Relaxed structures from a DFT study of randomly placed Ti atoms on Si sites in TiSi (Pnma); 3.1 per 100 lattice sites, or 6% of the Si sites

They can include metastable forms, forms that only their symmetry keeps from distorting, and reference structures, such as a clean host or a free molecule. Many lattices were held, and may come from another functional. Learned potentials proposed many of the starting structures, and made any amorphous part.

A periodic cell (90 Si and 102 Ti atoms), relaxed in PBEsol with the lattice free:
192
Lattice="-12.82 -0.0044 0.0017 -0.0048 -14.6839 -0.0134 -0.0018 0.0138 14.9939" pbc="T T T"
Ti -11.688 -13.778 0.641
Ti -5.308 -13.777 0.592
Ti -11.7 -10.148 0.643
Ti -5.304 -10.045 0.631
Ti -11.715 -6.431 0.626
Ti -5.286 -6.44 0.628
Ti -5.298 -2.811 0.615
Ti -11.707 -2.703 0.63
Si -9.881 -11.958 0.72
Si -3.521 -11.907 0.695
Si -9.919 -8.285 0.699
Si -3.472 -8.253 0.714
Si -9.925 -4.571 0.694
Si -3.476 -4.618 0.711
Si -9.872 -0.909 0.712
Si -3.481 -0.937 0.728
Si -6.734 -4.64 1.737
Ti -8.431 -13.776 1.818
Si -0.306 -11.963 1.762
Si -6.631 -11.939 1.804
Ti -8.497 -10.113 1.841
Ti -2.077 -10.096 1.836
Si -0.225 -8.264 1.802
Si -6.739 -8.239 1.752
Ti -2.023 -6.429 1.8
Si -0.223 -4.587 1.799
Ti -8.491 -2.755 1.825
Ti -2.082 -2.783 1.848
Si -6.638 -0.929 1.79
Si -0.329 -0.886 1.762
Ti -2.161 -13.744 1.858
Ti -8.573 -6.432 1.859
Ti -10.732 -11.967 3.137
Ti -4.282 -11.672 3.104
Ti -10.691 -8.475 3.103
Ti -4.343 -8.241 3.119
Ti -4.337 -4.65 3.109
Ti -10.691 -4.375 3.107
Ti -4.267 -1.206 3.077
Ti -10.733 -0.896 3.128
Si -12.574 -13.776 3.227
Si -12.565 -10.159 3.206
Si -6.182 -10.029 3.214
Si -6.161 -6.439 3.203
Si -6.177 -2.847 3.172
Si -12.578 -2.694 3.207
Ti -5.739 -13.796 3.275
Ti -12.28 -6.426 3.336
Si -9.239 -13.777 4.227
Si -3.132 -13.749 4.225
Si -9.514 -6.421 4.228
Si -2.856 -6.446 4.176
Ti -7.468 -11.94 4.34
Ti -1.167 -11.944 4.329
Si -9.281 -10.151 4.29
Si -2.875 -10.018 4.277
Ti -1.084 -8.28 4.344
Ti -7.595 -8.21 4.342
Ti -7.583 -4.657 4.336
Ti -1.104 -4.571 4.331
Si -2.927 -2.819 4.323
Si -9.262 -2.703 4.276
Ti -7.434 -0.933 4.344
Ti -1.229 -0.894 4.313
Ti -11.725 -13.782 5.633
Ti -11.685 -10.128 5.611
Ti -5.302 -10.044 5.635
Ti -5.315 -6.443 5.611
Ti -5.363 -3.004 5.573
Ti -11.688 -2.715 5.611
Si -9.874 -11.971 5.697
Si -3.454 -11.82 5.698
Si -9.918 -8.289 5.705
Si -3.49 -8.226 5.691
Si -3.474 -4.676 5.673
Si -9.884 -4.537 5.723
Si -9.867 -0.892 5.683
Ti -5.324 -13.503 5.76
Ti -11.655 -6.403 5.838
Ti -3.801 -0.952 5.778
Ti -1.998 -6.44 6.656
Si -6.536 -0.914 6.73
Si -0.375 -0.901 6.73
Ti -8.463 -13.794 6.837
Ti -2.135 -13.72 6.784
Si -0.278 -11.938 6.775
Si -6.771 -11.837 6.812
Si -0.238 -8.275 6.784
Si -6.732 -8.236 6.77
Ti -8.555 -6.441 6.839
Si -6.761 -4.659 6.787
Si -0.264 -4.551 6.783
Ti -8.456 -2.71 6.846
Ti -8.534 -10.063 6.873
Ti -2.062 -10.036 6.862
Ti -2.103 -2.827 6.854
Ti -10.711 -11.867 8.106
Ti -4.348 -11.892 8.131
Ti -4.35 -8.277 8.13
Ti -10.766 -8.216 8.146
Ti -10.776 -4.597 8.147
Ti -4.344 -4.598 8.115
Ti -10.684 -0.989 8.08
Si -6.18 -13.7 8.223
Si -12.492 -10.105 8.183
Si -6.155 -10.057 8.24
Si -6.103 -6.437 8.236
Si -6.132 -2.78 8.193
Si -12.523 -2.701 8.172
Si -12.685 -6.413 8.305
Ti -4.363 -0.832 8.332
Ti -12.539 -13.797 8.361
Ti -2.684 -6.434 9.124
Si -9.405 -13.765 9.239
Si -2.831 -13.71 9.257
Si -9.351 -10.056 9.282
Si -2.965 -10.074 9.273
Ti -7.556 -8.23 9.348
Si -9.357 -6.409 9.273
Si -9.312 -2.77 9.258
Si -3.016 -2.752 9.321
Ti -1.21 -1.005 9.34
Ti -7.529 -0.902 9.32
Ti -7.574 -11.905 9.366
Ti -1.131 -11.798 9.351
Ti -1.061 -8.431 9.4
Ti -7.54 -4.614 9.353
Ti -1.082 -4.396 9.383
Ti -5.342 -13.601 10.604
Ti -11.695 -10.08 10.64
Ti -5.293 -10.081 10.649
Ti -5.279 -6.432 10.639
Ti -5.324 -2.884 10.612
Ti -11.706 -2.721 10.629
Si -9.887 -11.909 10.72
Si -3.48 -11.9 10.696
Si -9.919 -8.234 10.723
Si -3.465 -8.235 10.69
Ti -11.723 -6.411 10.659
Si -9.909 -4.575 10.725
Si -3.461 -4.645 10.679
Si -9.868 -0.935 10.704
Ti -11.64 -13.769 10.799
Ti -3.6 -0.855 10.854
Si -6.588 -0.908 11.716
Si -0.369 -0.9 11.749
Ti -8.479 -13.783 11.809
Si -6.741 -11.882 11.778
Si -0.266 -11.901 11.781
Ti -2.089 -10.089 11.849
Si -0.281 -8.256 11.799
Si -6.705 -8.247 11.761
Ti -2.092 -6.428 11.845
Si -6.718 -4.62 11.771
Si -0.282 -4.572 11.788
Ti -8.466 -2.734 11.83
Ti -2.054 -13.656 11.85
Ti -8.516 -10.062 11.853
Ti -8.513 -6.421 11.856
Ti -2.102 -2.804 11.862
Ti -10.743 -11.942 13.138
Ti -4.344 -11.906 13.12
Ti -10.744 -8.256 13.141
Ti -4.333 -8.253 13.128
Ti -10.747 -4.567 13.136
Ti -4.339 -4.589 13.126
Ti -10.735 -0.894 13.121
Si -12.564 -13.771 13.243
Si -6.165 -13.733 13.19
Si -12.532 -10.095 13.234
Si -6.141 -10.069 13.217
Si -12.543 -6.416 13.222
Si -6.133 -6.428 13.217
Si -6.152 -2.775 13.199
Si -12.545 -2.72 13.21
Ti -4.387 -0.917 13.296
Si -9.309 -13.76 14.239
Si -2.915 -6.419 14.248
Si -9.33 -2.732 14.243
Si -2.937 -13.744 14.274
Ti -1.136 -11.914 14.345
Si -9.344 -10.098 14.262
Si -2.93 -10.074 14.255
Ti -7.557 -8.247 14.332
Si -9.355 -6.416 14.271
Ti -7.558 -4.597 14.329
Si -2.926 -2.764 14.276
Ti -7.519 -0.921 14.325
Ti -1.149 -0.912 14.343
Ti -7.534 -11.902 14.353
Ti -1.114 -8.262 14.355
Ti -1.11 -4.568 14.352

A periodic cell (90 Si and 102 Ti atoms), relaxed in PBEsol with the lattice free:
192
Lattice="-12.8353 -0.0011 -0.0018 -0.0023 -11.0289 -9.9874 0.0005 -11.015 9.9724" pbc="T T T"
Si -6.693 -11.953 -8.232
Si -0.248 -11.974 -8.135
Ti -8.484 -10.11 -8.137
Ti -2.107 -10.105 -8.12
Ti -10.699 -11.694 -6.88
Ti -4.318 -8.248 -6.857
Si -6.158 -13.786 -6.787
Ti -4.307 -11.988 -6.814
Si -6.102 -10.112 -6.774
Si -12.593 -10.048 -6.757
Ti -10.757 -8.246 -6.839
Ti -12.209 -13.83 -6.642
Si -9.532 -13.74 -5.774
Ti -7.647 -15.581 -5.684
Si -2.869 -13.797 -5.694
Ti -7.563 -11.941 -5.681
Ti -1.121 -11.927 -5.652
Si -2.966 -10.112 -5.666
Si -9.289 -10.025 -5.708
Si -9.331 -6.424 -5.726
Si -2.936 -6.401 -5.727
Ti -1.075 -15.704 -5.649
Ti -7.513 -8.244 -5.64
Ti -1.149 -8.22 -5.635
Ti -5.318 -13.883 -4.391
Ti -5.294 -10.021 -4.362
Ti -11.703 -6.408 -4.359
Ti -5.296 -6.394 -4.356
Si -3.483 -15.657 -4.305
Ti -10.265 -15.625 -4.308
Si -9.843 -11.834 -4.282
Ti -11.718 -10.077 -4.342
Si -9.902 -8.234 -4.267
Si -3.517 -8.201 -4.295
Ti -11.743 -13.466 -4.188
Ti -3.426 -11.976 -4.018
Si -6.806 -15.648 -3.283
Si -0.073 -15.64 -3.307
Si -6.641 -11.945 -3.29
Ti -2.039 -17.44 -3.168
Ti -8.555 -13.766 -3.2
Si -0.523 -11.854 -3.21
Si -6.691 -8.221 -3.229
Si -0.267 -8.214 -3.236
Ti -8.493 -6.413 -3.151
Si -6.699 -4.589 -3.223
Si -0.283 -4.59 -3.232
Ti -8.542 -17.5 -3.149
Ti -1.991 -13.994 -3.144
Ti -8.464 -10.05 -3.145
Ti -2.107 -9.893 -3.114
Ti -2.088 -6.402 -3.149
Ti -10.794 -19.351 -1.855
Ti -4.342 -19.204 -1.864
Ti -4.342 -15.606 -1.881
Ti -10.759 -11.91 -1.858
Ti -10.756 -8.234 -1.873
Ti -4.34 -8.239 -1.851
Ti -10.74 -4.593 -1.873
Ti -4.33 -4.588 -1.854
Si -12.537 -17.47 -1.81
Si -6.156 -17.443 -1.795
Ti -10.758 -15.638 -1.757
Si -6.221 -13.84 -1.822
Si -12.57 -13.73 -1.769
Si -12.571 -10.078 -1.797
Si -6.174 -10.048 -1.789
Si -12.551 -6.415 -1.784
Si -6.127 -6.405 -1.769
Si -12.534 -2.79 -1.784
Si -6.134 -2.761 -1.774
Ti -4.515 -11.945 -1.631
Ti -7.644 -11.927 -0.827
Si -9.341 -6.409 -0.753
Si -9.345 -21.132 -0.741
Ti -7.529 -19.32 -0.66
Si -9.355 -17.511 -0.727
Si -2.923 -17.412 -0.743
Ti -7.578 -15.667 -0.658
Ti -1.1 -15.61 -0.684
Si -9.388 -13.791 -0.7
Si -2.927 -13.756 -0.732
Si -9.385 -10.062 -0.724
Si -2.957 -10.102 -0.702
Ti -1.133 -8.252 -0.661
Si -2.925 -6.422 -0.732
Ti -7.545 -4.58 -0.663
Si -2.916 -2.796 -0.706
Si -9.343 -2.737 -0.739
Ti -7.534 -0.906 -0.66
Ti -1.101 -19.172 -0.621
Ti -1.159 -11.907 -0.625
Ti -7.544 -8.215 -0.649
Ti -1.114 -4.611 -0.64
Ti -1.083 -1.058 -0.595
Ti -11.754 -21.111 0.628
Ti -5.248 -21.134 0.648
Ti -11.718 -17.47 0.626
Ti -5.273 -17.446 0.624
Ti -11.712 -13.862 0.624
Ti -5.276 -13.92 0.596
Ti -11.732 -10.02 0.604
Ti -5.268 -9.951 0.631
Ti -11.72 -6.45 0.614
Ti -5.289 -6.404 0.648
Ti -11.725 -2.761 0.628
Ti -5.281 -2.778 0.639
Si -9.924 -19.317 0.72
Si -3.457 -19.282 0.678
Si -9.903 -15.675 0.725
Si -3.452 -15.612 0.711
Si -9.907 -8.226 0.69
Si -3.462 -8.237 0.738
Si -9.904 -4.584 0.665
Si -3.481 -4.604 0.727
Si -9.928 -0.898 0.704
Si -3.44 -0.942 0.727
Si -3.588 -11.945 0.79
Ti -9.859 -11.92 0.883
Ti -6.681 -11.936 1.546
Si -6.673 -19.299 1.749
Si -0.196 -11.944 1.74
Si -0.313 -8.285 1.746
Si -0.305 -19.267 1.781
Ti -8.495 -17.498 1.837
Ti -2.087 -17.435 1.843
Si -6.698 -15.671 1.758
Si -0.294 -15.626 1.75
Ti -8.487 -13.918 1.847
Ti -2.064 -13.748 1.829
Ti -2.075 -10.144 1.828
Si -6.687 -8.202 1.786
Ti -8.507 -6.422 1.836
Ti -2.065 -6.421 1.834
Si -6.733 -4.574 1.755
Si -0.228 -4.595 1.804
Ti -8.545 -2.728 1.836
Ti -8.472 -9.952 1.85
Ti -2.045 -2.805 1.863
Ti -10.657 -4.856 3.027
Ti -10.753 -15.614 3.135
Ti -4.339 -15.617 3.123
Ti -10.743 -8.326 3.117
Ti -4.352 -8.229 3.137
Ti -4.336 -4.586 3.129
Si -6.117 -17.46 3.198
Si -12.555 -17.432 3.211
Si -12.573 -13.801 3.209
Si -6.158 -13.784 3.156
Ti -4.361 -11.962 3.162
Si -12.579 -10.108 3.212
Si -6.141 -10.106 3.172
Si -12.565 -6.509 3.172
Si -6.161 -6.389 3.232
Ti -10.811 -11.955 3.292
Si -2.925 -13.784 4.24
Si -2.958 -10.105 4.212
Si -2.916 -6.441 4.245
Ti -7.526 -15.63 4.336
Ti -1.128 -15.611 4.339
Si -9.321 -13.785 4.271
Ti -7.519 -11.948 4.315
Ti -1.139 -11.944 4.33
Si -9.317 -10.136 4.28
Si -9.34 -6.497 4.319
Ti -7.52 -8.28 4.351
Ti -1.135 -8.296 4.35
Ti -11.698 -13.784 5.614
Ti -5.305 -13.794 5.608
Ti -11.717 -10.143 5.639
Ti -5.284 -10.09 5.62
Ti -11.748 -6.691 5.577
Ti -5.297 -6.43 5.631
Si -9.895 -15.608 5.702
Si -3.496 -15.595 5.702
Si -9.886 -11.957 5.749
Si -3.519 -11.96 5.681
Si -9.88 -8.353 5.729
Si -3.49 -8.263 5.698
Si -6.671 -11.931 6.747
Ti -2.056 -10.147 6.668
Ti -8.482 -13.78 6.833
Ti -2.085 -13.784 6.83
Si -0.275 -11.981 6.752
Si -6.7 -8.279 6.773
Si -0.315 -8.315 6.784
Ti -8.478 -10.13 6.856
Ti -4.325 -12.025 8.13
Ti -10.78 -11.911 8.135
Si -12.682 -10.128 8.242
Si -6.029 -10.106 8.232
Ti -2.813 -10.113 9.124

A periodic cell (90 Si and 102 Ti atoms), relaxed in PBEsol with the lattice free:
192
Lattice="6.4149 -11.0044 0.0054 12.8301 7.3364 0.0166 0.0168 0.0031 14.9998" pbc="T T T"
Ti 7.545 -10.102 0.637
Ti 7.539 -6.465 0.629
Ti 13.943 0.904 0.65
Ti 7.552 0.955 0.631
Ti 13.975 4.587 0.644
Si 9.344 -8.267 0.716
Ti 13.96 -6.398 0.663
Si 2.913 -4.606 0.693
Si 15.756 -4.584 0.738
Ti 13.938 -2.753 0.656
Ti 7.524 -2.747 0.658
Si 2.933 -0.911 0.677
Si 9.351 2.779 0.737
Si 9.321 -4.591 0.754
Si 9.349 -0.902 0.792
Si 15.753 -0.935 0.755
Ti 4.374 -2.76 1.639
Si 6.146 -0.871 1.749
Si 6.114 -8.295 1.752
Si 6.143 -4.639 1.75
Si 12.52 -4.584 1.776
Si 12.518 -0.911 1.788
Ti 4.348 0.932 1.822
Si 6.133 2.786 1.759
Si 12.567 2.768 1.786
Si 12.565 6.399 1.786
Ti 4.324 -6.436 1.858
Ti 10.726 -6.427 1.868
Ti 10.726 -2.754 1.875
Ti 17.161 -2.785 1.874
Ti 10.745 0.954 1.889
Ti 10.759 4.593 1.861
Ti 8.505 -8.284 3.118
Ti 8.465 -4.566 3.147
Ti 14.906 -4.595 3.147
Ti 2.107 -0.913 3.123
Ti 8.514 2.802 3.149
Si 6.709 -10.112 3.22
Si 6.729 -6.491 3.167
Si 13.096 -6.4 3.233
Si 6.524 -2.752 3.184
Si 13.082 -2.754 3.222
Ti 8.459 -0.916 3.159
Ti 14.914 -0.948 3.165
Si 13.125 0.924 3.225
Si 6.738 0.993 3.176
Ti 14.948 2.734 3.159
Si 13.178 4.578 3.256
Ti 3.846 -2.749 4.132
Si 3.479 0.93 4.231
Ti 5.271 -8.286 4.336
Si 9.84 -6.404 4.305
Ti 11.653 -4.586 4.34
Si 16.297 -2.767 4.312
Si 9.845 -2.72 4.309
Si 9.854 0.909 4.335
Si 16.271 0.852 4.337
Si 9.923 4.595 4.279
Ti 5.372 -4.812 4.377
Ti 11.682 -0.893 4.367
Ti 5.409 -0.697 4.406
Ti 5.28 2.775 4.351
Ti 11.714 2.762 4.364
Ti 11.725 6.397 4.365
Ti 7.347 -2.819 5.513
Ti 7.568 -10.099 5.639
Ti 7.482 -6.569 5.612
Ti 13.953 -6.379 5.641
Ti 13.902 -2.88 5.622
Ti 13.948 1.04 5.64
Ti 7.486 1.114 5.625
Si 9.339 -8.274 5.696
Si 15.765 -4.606 5.72
Si 3.014 -4.543 5.674
Si 2.996 -0.946 5.654
Si 9.365 2.797 5.734
Ti 14.024 4.576 5.656
Ti 9.212 -4.54 5.865
Ti 15.655 -0.965 5.922
Ti 9.097 -0.946 5.891
Si 12.632 -0.893 6.744
Ti 4.407 0.925 6.677
Si 6.045 -8.327 6.758
Si 6.213 -4.667 6.792
Si 12.437 -4.586 6.755
Ti 4.402 -2.738 6.848
Si 6.29 -0.887 6.792
Si 6.123 2.842 6.802
Si 12.548 2.791 6.798
Si 12.611 6.404 6.787
Ti 4.347 -6.386 6.873
Ti 10.719 -6.45 6.869
Ti 17.195 -2.877 6.889
Ti 10.793 -2.674 6.881
Ti 10.765 0.947 6.856
Ti 10.773 4.612 6.866
Ti 14.924 -4.551 8.147
Ti 2.146 -0.942 8.129
Si 6.779 -10.101 8.241
Ti 8.525 -8.253 8.162
Si 6.687 -6.516 8.232
Si 13.139 -6.329 8.216
Si 6.739 -2.811 8.187
Si 13.083 -2.766 8.228
Ti 14.936 2.723 8.153
Ti 8.475 2.795 8.16
Si 13.172 4.594 8.248
Ti 8.453 -4.659 8.329
Si 6.546 0.989 8.275
Si 13.086 0.95 8.251
Ti 14.841 -0.916 8.36
Ti 8.436 -0.832 8.402
Ti 3.792 0.927 9.163
Si 9.906 -6.418 9.338
Si 3.513 -2.8 9.267
Si 16.333 -2.756 9.318
Ti 11.672 -0.908 9.339
Si 16.342 0.893 9.323
Si 9.905 0.982 9.341
Si 9.912 4.628 9.279
Ti 5.291 -8.305 9.373
Ti 5.32 -4.631 9.359
Ti 11.685 -4.577 9.38
Si 9.871 -2.748 9.36
Ti 5.404 -1.101 9.391
Ti 11.716 2.812 9.375
Ti 5.379 2.976 9.437
Ti 11.738 6.427 9.365
Ti 7.61 -10.098 10.65
Ti 7.512 -2.933 10.618
Ti 7.477 1.123 10.62
Si 9.412 -8.282 10.729
Ti 7.565 -6.447 10.664
Ti 13.963 -6.377 10.662
Si 2.955 -4.605 10.73
Ti 13.954 -2.725 10.659
Si 3.013 -0.92 10.669
Ti 13.967 0.905 10.669
Si 9.36 2.826 10.74
Ti 14.006 4.586 10.667
Si 9.37 -4.615 10.784
Si 15.766 -4.564 10.752
Si 15.78 -0.93 10.801
Ti 9.184 -0.875 10.893
Si 6.161 -8.278 11.774
Si 6.13 -4.641 11.795
Si 12.558 -4.567 11.796
Ti 4.398 -2.759 11.821
Si 6.304 -0.924 11.755
Si 12.469 -0.902 11.755
Ti 4.386 0.881 11.847
Si 6.122 2.817 11.842
Si 12.578 2.774 11.782
Si 12.592 6.422 11.775
Ti 4.351 -6.446 11.872
Ti 10.753 -6.396 11.904
Ti 10.753 -2.795 11.896
Ti 17.192 -2.766 11.89
Ti 10.769 1.02 11.882
Ti 10.778 4.616 11.861
Ti 2.123 -0.922 13.108
Si 6.742 -10.095 13.224
Ti 8.524 -8.245 13.153
Si 6.71 -6.448 13.236
Ti 8.494 -4.601 13.185
Ti 14.926 -4.561 13.167
Si 6.695 -2.788 13.237
Si 13.111 -2.726 13.236
Ti 14.912 -0.922 13.184
Si 13.113 0.907 13.233
Si 6.701 0.955 13.231
Ti 14.924 2.727 13.151
Ti 8.513 2.779 13.163
Si 13.15 4.593 13.236
Si 13.137 -6.38 13.265
Ti 8.459 -0.911 13.35
Si 3.501 -2.763 14.202
Si 3.52 0.922 14.245
Ti 5.306 -8.277 14.345
Si 9.914 -6.409 14.3
Si 9.907 -2.754 14.321
Si 16.335 -2.752 14.295
Ti 5.314 -0.92 14.322
Si 9.932 0.941 14.312
Si 16.329 0.891 14.293
Si 9.931 4.605 14.278
Ti 5.29 -4.617 14.351
Ti 11.712 -4.567 14.369
Ti 11.701 -0.913 14.372
Ti 5.305 2.787 14.369
Ti 11.736 2.769 14.367
Ti 11.736 6.426 14.364
